Computed properties of Ca2IrAlO6 (C2/m)

This crystal was built from Ca2IrGaO6 (C2/m; itself a constructed crystal) by replacing Ga by Al.

How was it computed?
The geometry is from r2SCAN (VASP, 520 eV cutoff) under symmetry constraints. Single-point runs followed with all-electron LDA (FLEUR). Values from PBEsol (VASP) and the machine-learned potential MACE-MPA-0 follow a separate relaxation.

Computing times, on virtual CPUs of a shared Intel Xeon server
Method | k-points | One run
r2SCAN (VASP) | 7×7×7 | not given
PBEsol (VASP) | 7×7×7 | not given
LDA (FLEUR) | 7×7×7 | 27 min on 8 CPUs
r2SCAN+rVV10 (VASP) | 7×7×7 | not given
MACE-MPA-0 | n/a | under 1 s on 1 CPU
One run is the wall time to compute the 10-atom cell from scratch, at fixed geometry with those k-points, plus any analysis of its bands, orbitals and charges, which differs between methods.

r2SCAN tends to overstate a metal's moments. r2SCAN often misses the gap of magnetic compounds like this one. Optical values are for the mean permittivity over polarisations, from direct transitions, broadened by 0.1 eV or more, and lack excitons, local fields and phonons. They have a k-mesh of their own (10×10×10), which can leave them a few per cent off. Free electrons have Gaussian fillings of 0.2 eV here, and an assumed damping of 0.1 eV. In tests on known metals, the reflectance of orange or red light was typically 5 points off, but up to 30 in coloured ones such as copper and gold. Where d or f shells are partly filled, semilocal DFT can put their empty levels several eV too low, or make an insulator a metal, and the spectrum is then far off. In tests on known crystals, the index and extinction at 193 nm were typically 0.1 off, and at times 0.6. The density of states is a broadened average over interpolated bands, and can be 20% or more from the value at the Fermi level itself. The spins were started parallel, and another order may lie lower.

Where are the atoms?
Monoclinic, C2/m (No. 12), with a = 9.254 Å, b = 5.341 Å, c = 5.408 Å, β = 125.6°
O 4i (0.244, 0, 0.325), 8j (0.456, 0.255, 0.200)
Ca 4i (0.749, 0, 0.240)
Al 2a (0, 0, 0)
Ir 2d (0, 1/2, 1/2)

What does the calculation predict?
Property | Method and value
Formation energy (eV/atom) | r2SCAN gives −2.491, MACE-MPA-0 gives −2.373
Spin moment per atom (μB) | r2SCAN gives 0.20, PBEsol gives 0.08, LDA gives 0.00
Volume per atom (Å³) | r2SCAN gives 10.87, MACE-MPA-0 gives 11.16
Reflectance at 589 nm (%) | r2SCAN gives 23.6
Refractive index at 589 nm | r2SCAN gives 2.17
Extinction coefficient at 193 nm | r2SCAN gives 0.85
Bulk modulus (GPa) | MACE-MPA-0 gives 164
Density of states at E_F (states/eV per atom) | r2SCAN gives 0.31, PBEsol gives 0.58, LDA gives 0.63

It has no band gap in r2SCAN, and the states at the Fermi level are mainly Ir d and O p.

What is known of its stability?
At 0 K, MACE-MPA-0 finds it unstable, with imaginary vibration in a supercell of 80 atoms (down to 106i cm⁻¹).